Relaxed structures from a DFT study of SiH2Cl2 adsorbed on Co(0001), with a full layer of H in fcc hollows

They can include metastable forms and reference structures, such as a clean host or a free molecule. Learned potentials proposed many of the starting structures, and made any amorphous part.

A slab (Cl2Co64H18Si, net moment 115.7 μB), relaxed in r2SCAN+rVV10 with the first 32 atoms held:
85
Lattice="9.8533 0 0 -4.9267 8.5332 0 0 0 28" pbc="T T F"
Co 0 1.422 5
Co 2.463 1.422 5
Co 4.927 1.422 5
Co 7.39 1.422 5
Co -1.232 3.555 5
Co 1.232 3.555 5
Co 3.695 3.555 5
Co 6.158 3.555 5
Co -2.463 5.689 5
Co 0 5.689 5
Co 2.463 5.689 5
Co 4.927 5.689 5
Co -3.695 7.822 5
Co -1.232 7.822 5
Co 1.232 7.822 5
Co 3.695 7.822 5
Co 1.232 0.711 7.001
Co 3.695 0.711 7.001
Co 6.158 0.711 7.001
Co 8.622 0.711 7.001
Co 0 2.844 7.001
Co 2.463 2.844 7.001
Co 4.927 2.844 7.001
Co 7.39 2.844 7.001
Co -1.232 4.978 7.001
Co 1.232 4.978 7.001
Co 3.695 4.978 7.001
Co 6.158 4.978 7.001
Co -2.463 7.111 7.001
Co 0 7.111 7.001
Co 2.463 7.111 7.001
Co 4.927 7.111 7.001
Co -0.024 1.437 9.053
Co 2.44 1.437 9.054
Co 4.902 1.437 9.055
Co 7.365 1.437 9.053
Co -1.256 3.57 9.054
Co 1.208 3.57 9.054
Co 3.671 3.569 9.055
Co 6.133 3.57 9.055
Co -2.488 5.703 9.054
Co -0.025 5.704 9.054
Co 2.439 5.703 9.053
Co 4.902 5.703 9.053
Co -3.719 7.837 9.054
Co -1.256 7.838 9.055
Co 1.207 7.837 9.053
Co 3.671 7.836 9.054
Co 1.21 0.728 11.036
Co 3.672 0.724 11.037
Co 6.133 0.726 11.039
Co 8.597 0.723 11.028
Co -0.02 2.86 11.033
Co 2.437 2.861 11.039
Co 4.906 2.858 11.037
Co 7.363 2.861 11.034
Co -1.255 4.992 11.04
Co 1.208 4.989 11.034
Co 3.671 4.99 11.036
Co 6.136 4.991 11.036
Co -2.485 7.126 11.035
Co -0.025 7.127 11.035
Co 2.441 7.127 11.03
Co 4.905 7.125 11.036
H 8.6 2.152 11.942
H 1.206 6.409 11.947
H 2.441 0.012 11.963
H 4.909 0.012 11.967
H 7.364 0.015 11.955
H 9.838 0.013 11.951
H 1.209 2.143 11.968
H 3.674 2.147 11.959
H 6.142 2.143 11.967
H -0.02 4.279 11.964
H 2.443 4.283 11.967
H 4.906 4.28 11.964
H 7.37 4.278 11.967
H -1.251 6.413 11.964
H 3.679 6.41 11.952
H 6.142 6.411 11.956
H 5.166 7.125 14.233
Cl 8.751 1.056 14.866
Cl 2.423 6.55 14.871
Si 4.147 7.598 15.188
H 4.55 7.413 16.592

A slab (Cl2Co64H18Si, net moment 115.7 μB), relaxed in r2SCAN+rVV10 with the first 32 atoms held:
85
Lattice="9.8533 0 0 -4.9267 8.5332 0 0 0 28" pbc="T T F"
Co 0 1.422 5
Co 2.463 1.422 5
Co 4.927 1.422 5
Co 7.39 1.422 5
Co -1.232 3.555 5
Co 1.232 3.555 5
Co 3.695 3.555 5
Co 6.158 3.555 5
Co -2.463 5.689 5
Co 0 5.689 5
Co 2.463 5.689 5
Co 4.927 5.689 5
Co -3.695 7.822 5
Co -1.232 7.822 5
Co 1.232 7.822 5
Co 3.695 7.822 5
Co 1.232 0.711 7.001
Co 3.695 0.711 7.001
Co 6.158 0.711 7.001
Co 8.622 0.711 7.001
Co 0 2.844 7.001
Co 2.463 2.844 7.001
Co 4.927 2.844 7.001
Co 7.39 2.844 7.001
Co -1.232 4.978 7.001
Co 1.232 4.978 7.001
Co 3.695 4.978 7.001
Co 6.158 4.978 7.001
Co -2.463 7.111 7.001
Co 0 7.111 7.001
Co 2.463 7.111 7.001
Co 4.927 7.111 7.001
Co -0.027 1.438 9.052
Co 2.437 1.437 9.053
Co 4.9 1.438 9.054
Co 7.363 1.439 9.055
Co -1.259 3.571 9.054
Co 1.204 3.571 9.053
Co 3.668 3.571 9.053
Co 6.132 3.571 9.054
Co -2.49 5.704 9.054
Co -0.028 5.705 9.055
Co 2.437 5.705 9.053
Co 4.901 5.704 9.054
Co -3.722 7.837 9.053
Co -1.258 7.838 9.053
Co 1.205 7.838 9.055
Co 3.668 7.838 9.053
Co 1.209 0.728 11.028
Co 3.67 0.727 11.036
Co 6.134 0.727 11.036
Co 8.592 0.729 11.033
Co -0.028 2.861 11.038
Co 2.438 2.856 11.029
Co 4.902 2.861 11.038
Co 7.366 2.857 11.037
Co -1.255 4.993 11.037
Co 1.202 4.995 11.033
Co 3.673 4.995 11.033
Co 6.13 4.994 11.039
Co -2.49 7.124 11.037
Co -0.025 7.125 11.036
Co 2.439 7.126 11.041
Co 4.901 7.122 11.032
H 9.826 0.011 11.939
H 2.44 4.287 11.94
H 2.443 0.01 11.954
H 4.906 0.012 11.958
H 7.369 0.013 11.965
H 1.204 2.148 11.954
H 3.678 2.147 11.957
H 6.134 2.147 11.964
H 8.603 2.146 11.967
H -0.019 4.277 11.967
H 4.902 4.278 11.967
H 7.367 4.28 11.958
H -1.255 6.415 11.964
H 1.21 6.413 11.965
H 3.672 6.413 11.966
H 6.137 6.417 11.967
H 3.703 0.735 14.291
Cl 0.926 0.281 14.877
Cl 2.449 3.26 14.864
Si 2.685 1.262 15.217
H 3.05 1.081 16.632

A slab (Cl2Co64H18Si, net moment 115.7 μB), relaxed in r2SCAN+rVV10 with the first 32 atoms held:
85
Lattice="9.8533 0 0 -4.9267 8.5332 0 0 0 28" pbc="T T F"
Co 0 1.422 5
Co 2.463 1.422 5
Co 4.927 1.422 5
Co 7.39 1.422 5
Co -1.232 3.555 5
Co 1.232 3.555 5
Co 3.695 3.555 5
Co 6.158 3.555 5
Co -2.463 5.689 5
Co 0 5.689 5
Co 2.463 5.689 5
Co 4.927 5.689 5
Co -3.695 7.822 5
Co -1.232 7.822 5
Co 1.232 7.822 5
Co 3.695 7.822 5
Co 1.232 0.711 7.001
Co 3.695 0.711 7.001
Co 6.158 0.711 7.001
Co 8.622 0.711 7.001
Co 0 2.844 7.001
Co 2.463 2.844 7.001
Co 4.927 2.844 7.001
Co 7.39 2.844 7.001
Co -1.232 4.978 7.001
Co 1.232 4.978 7.001
Co 3.695 4.978 7.001
Co 6.158 4.978 7.001
Co -2.463 7.111 7.001
Co 0 7.111 7.001
Co 2.463 7.111 7.001
Co 4.927 7.111 7.001
Co -0.025 1.436 9.054
Co 2.438 1.437 9.054
Co 4.902 1.436 9.053
Co 7.367 1.436 9.054
Co -1.256 3.569 9.053
Co 1.207 3.569 9.053
Co 3.67 3.57 9.054
Co 6.134 3.569 9.053
Co -2.489 5.703 9.053
Co -0.024 5.702 9.053
Co 2.439 5.703 9.054
Co 4.902 5.704 9.054
Co -3.72 7.836 9.054
Co -1.257 7.837 9.052
Co 1.207 7.836 9.052
Co 3.67 7.837 9.054
Co 1.208 0.725 11.037
Co 3.668 0.728 11.032
Co 6.139 0.727 11.031
Co 8.596 0.725 11.04
Co -0.024 2.856 11.035
Co 2.44 2.858 11.038
Co 4.903 2.857 11.039
Co 7.366 2.855 11.034
Co -1.255 4.992 11.029
Co 1.21 4.992 11.034
Co 3.672 4.991 11.037
Co 6.132 4.991 11.033
Co -2.487 7.125 11.037
Co -0.023 7.122 11.03
Co 2.438 7.125 11.038
Co 4.902 7.125 11.034
H 4.906 0.018 11.939
H -0.016 4.276 11.949
H 7.363 4.276 11.947
H 2.445 0.013 11.961
H 7.366 0.009 11.967
H 9.833 0.011 11.962
H 1.21 2.146 11.963
H 3.675 2.145 11.965
H 6.137 2.145 11.963
H 8.601 2.149 11.966
H 2.442 4.279 11.962
H 4.908 4.278 11.964
H -1.253 6.414 11.954
H 1.214 6.409 11.959
H 3.674 6.413 11.961
H 6.137 6.408 11.957
H -2.602 7.143 14.256
Cl -1.343 4.63 14.87
Cl 0.167 7.615 14.882
Si -1.594 6.63 15.201
H -1.982 6.819 16.61

A slab (Cl2Co64H18Si, net moment 115.7 μB), relaxed in r2SCAN+rVV10 with the first 32 atoms held:
85
Lattice="9.8533 0 0 -4.9267 8.5332 0 0 0 28" pbc="T T F"
Co 0 1.422 5
Co 2.463 1.422 5
Co 4.927 1.422 5
Co 7.39 1.422 5
Co -1.232 3.555 5
Co 1.232 3.555 5
Co 3.695 3.555 5
Co 6.158 3.555 5
Co -2.463 5.689 5
Co 0 5.689 5
Co 2.463 5.689 5
Co 4.927 5.689 5
Co -3.695 7.822 5
Co -1.232 7.822 5
Co 1.232 7.822 5
Co 3.695 7.822 5
Co 1.232 0.711 7.001
Co 3.695 0.711 7.001
Co 6.158 0.711 7.001
Co 8.622 0.711 7.001
Co 0 2.844 7.001
Co 2.463 2.844 7.001
Co 4.927 2.844 7.001
Co 7.39 2.844 7.001
Co -1.232 4.978 7.001
Co 1.232 4.978 7.001
Co 3.695 4.978 7.001
Co 6.158 4.978 7.001
Co -2.463 7.111 7.001
Co 0 7.111 7.001
Co 2.463 7.111 7.001
Co 4.927 7.111 7.001
Co -0.027 1.438 9.052
Co 2.438 1.437 9.054
Co 4.901 1.438 9.054
Co 7.363 1.438 9.054
Co -1.258 3.571 9.054
Co 1.205 3.571 9.052
Co 3.669 3.571 9.053
Co 6.132 3.571 9.055
Co -2.49 5.704 9.055
Co -0.027 5.705 9.054
Co 2.437 5.705 9.053
Co 4.901 5.704 9.054
Co -3.721 7.837 9.053
Co -1.258 7.837 9.054
Co 1.205 7.838 9.055
Co 3.669 7.837 9.053
Co 1.209 0.728 11.029
Co 3.67 0.725 11.037
Co 6.133 0.726 11.038
Co 8.591 0.728 11.031
Co -0.026 2.859 11.036
Co 2.437 2.857 11.029
Co 4.902 2.861 11.037
Co 7.365 2.859 11.036
Co -1.258 4.994 11.034
Co 1.204 4.997 11.031
Co 3.673 4.995 11.032
Co 6.131 4.994 11.04
Co -2.49 7.126 11.039
Co -0.025 7.126 11.037
Co 2.439 7.126 11.04
Co 4.902 7.121 11.032
H 9.825 0.009 11.937
H 2.44 4.287 11.941
H 2.445 0.012 11.961
H 4.904 0.014 11.963
H 7.369 0.012 11.965
H 1.205 2.149 11.956
H 3.677 2.144 11.956
H 6.135 2.147 11.963
H 8.6 2.145 11.962
H -0.02 4.282 11.956
H 4.901 4.277 11.967
H 7.368 4.279 11.962
H -1.255 6.413 11.963
H 1.211 6.412 11.965
H 3.672 6.414 11.965
H 6.136 6.417 11.968
H -0.252 3.145 14.27
Cl 0.712 0.504 14.874
Cl 2.559 3.295 14.863
Si 0.7 2.52 15.205
H 0.354 2.754 16.617

A slab (Cl2Co64H18Si, net moment 98.7 μB), relaxed in rev-vdW-DF2 with the first 32 atoms held:
85
Lattice="9.8918 0 0 -4.9459 8.5665 0 0 0 28.1092" pbc="T T F"
Co 0 1.428 5.019
Co 2.473 1.428 5.019
Co 4.946 1.428 5.019
Co 7.419 1.428 5.019
Co -1.237 3.569 5.019
Co 1.237 3.569 5.019
Co 3.709 3.569 5.019
Co 6.182 3.569 5.019
Co -2.473 5.711 5.019
Co 0 5.711 5.019
Co 2.473 5.711 5.019
Co 4.946 5.711 5.019
Co -3.709 7.853 5.019
Co -1.237 7.853 5.019
Co 1.237 7.853 5.019
Co 3.709 7.853 5.019
Co 1.237 0.714 7.028
Co 3.709 0.714 7.028
Co 6.182 0.714 7.028
Co 8.656 0.714 7.028
Co 0 2.855 7.028
Co 2.473 2.855 7.028
Co 4.946 2.855 7.028
Co 7.419 2.855 7.028
Co -1.237 4.997 7.028
Co 1.237 4.997 7.028
Co 3.709 4.997 7.028
Co 6.182 4.997 7.028
Co -2.473 7.139 7.028
Co 0 7.139 7.028
Co 2.473 7.139 7.028
Co 4.946 7.139 7.028
Co -0.001 1.429 9.047
Co 2.472 1.429 9.048
Co 4.944 1.429 9.049
Co 7.417 1.429 9.047
Co -1.238 3.571 9.048
Co 1.236 3.57 9.047
Co 3.708 3.57 9.048
Co 6.18 3.57 9.048
Co -2.474 5.712 9.049
Co -0.002 5.712 9.048
Co 2.472 5.711 9.047
Co 4.945 5.712 9.047
Co -3.71 7.854 9.047
Co -1.238 7.854 9.048
Co 1.235 7.854 9.048
Co 3.708 7.853 9.047
Co 1.236 0.716 11.028
Co 3.708 0.715 11.031
Co 6.18 0.715 11.03
Co 8.652 0.715 11.025
Co -0.001 2.858 11.028
Co 2.47 2.857 11.031
Co 4.944 2.857 11.031
Co 7.416 2.857 11.028
Co -1.238 4.998 11.031
Co 1.234 4.998 11.028
Co 3.708 4.997 11.028
Co 6.18 4.998 11.03
Co -2.474 7.141 11.029
Co -0.002 7.14 11.029
Co 2.471 7.141 11.026
Co 4.944 7.14 11.027
H -0.003 0.003 11.944
H 7.412 0.005 11.949
H 8.65 2.149 11.943
H 1.228 6.426 11.946
H 3.707 6.426 11.945
H 6.178 6.428 11.949
H 2.466 0.003 11.954
H 4.943 0.002 11.954
H 1.229 2.143 11.954
H 3.704 2.145 11.953
H 6.18 2.143 11.954
H -0.004 4.286 11.954
H 2.468 4.289 11.953
H 4.94 4.288 11.954
H 7.413 4.286 11.954
H -1.241 6.429 11.954
H 5.187 7.165 14.286
Cl 8.871 1.125 14.914
Cl 2.404 6.686 14.918
Si 4.178 7.677 15.245
H 4.565 7.484 16.662

A slab (Cl2Co64H18Si, net moment 100.5 μB), relaxed in vdW-DF2 with the first 32 atoms held:
85
Lattice="10.2031 0 0 -5.1016 8.8362 0 0 0 28.994" pbc="T T F"
Co 0 1.472 5.178
Co 2.55 1.472 5.178
Co 5.102 1.472 5.178
Co 7.652 1.472 5.178
Co -1.276 3.681 5.178
Co 1.276 3.681 5.178
Co 3.826 3.681 5.178
Co 6.377 3.681 5.178
Co -2.55 5.891 5.178
Co 0 5.891 5.178
Co 2.55 5.891 5.178
Co 5.102 5.891 5.178
Co -3.826 8.1 5.178
Co -1.276 8.1 5.178
Co 1.276 8.1 5.178
Co 3.826 8.1 5.178
Co 1.276 0.736 7.25
Co 3.826 0.736 7.25
Co 6.377 0.736 7.25
Co 8.928 0.736 7.25
Co 0 2.945 7.25
Co 2.55 2.945 7.25
Co 5.102 2.945 7.25
Co 7.652 2.945 7.25
Co -1.276 5.155 7.25
Co 1.276 5.155 7.25
Co 3.826 5.155 7.25
Co 6.377 5.155 7.25
Co -2.55 7.363 7.25
Co 0 7.363 7.25
Co 2.55 7.363 7.25
Co 5.102 7.363 7.25
Co -0.002 1.475 9.331
Co 2.549 1.475 9.333
Co 5.098 1.474 9.334
Co 7.649 1.475 9.332
Co -1.278 3.683 9.333
Co 1.273 3.683 9.333
Co 3.823 3.683 9.333
Co 6.374 3.683 9.333
Co -2.553 5.892 9.334
Co -0.003 5.892 9.334
Co 2.548 5.891 9.332
Co 5.099 5.891 9.331
Co -3.828 8.101 9.331
Co -1.278 8.102 9.333
Co 1.272 8.102 9.332
Co 3.824 8.101 9.33
Co 1.273 0.739 11.376
Co 3.822 0.738 11.382
Co 6.372 0.74 11.379
Co 8.922 0.739 11.372
Co -0.004 2.949 11.377
Co 2.546 2.949 11.382
Co 5.098 2.948 11.381
Co 7.648 2.948 11.38
Co -1.279 5.157 11.381
Co 1.271 5.156 11.38
Co 3.822 5.155 11.378
Co 6.373 5.156 11.38
Co -2.554 7.367 11.38
Co -0.005 7.366 11.38
Co 2.546 7.367 11.374
Co 5.098 7.365 11.373
H 2.541 0.004 12.273
H 5.096 0.004 12.274
H 7.644 0.008 12.265
H 10.195 0.002 12.259
H 1.265 2.213 12.271
H 3.818 2.214 12.273
H 6.37 2.213 12.274
H 8.92 2.215 12.265
H -0.008 4.422 12.273
H 2.543 4.425 12.274
H 5.093 4.424 12.273
H 7.644 4.422 12.273
H -1.284 6.632 12.273
H 1.265 6.63 12.265
H 3.822 6.631 12.262
H 6.368 6.633 12.269
H 5.331 7.216 14.781
Cl 2.486 7.276 15.345
Cl -0.518 1.123 15.359
Si 4.43 7.916 15.708
H 4.742 7.665 17.121
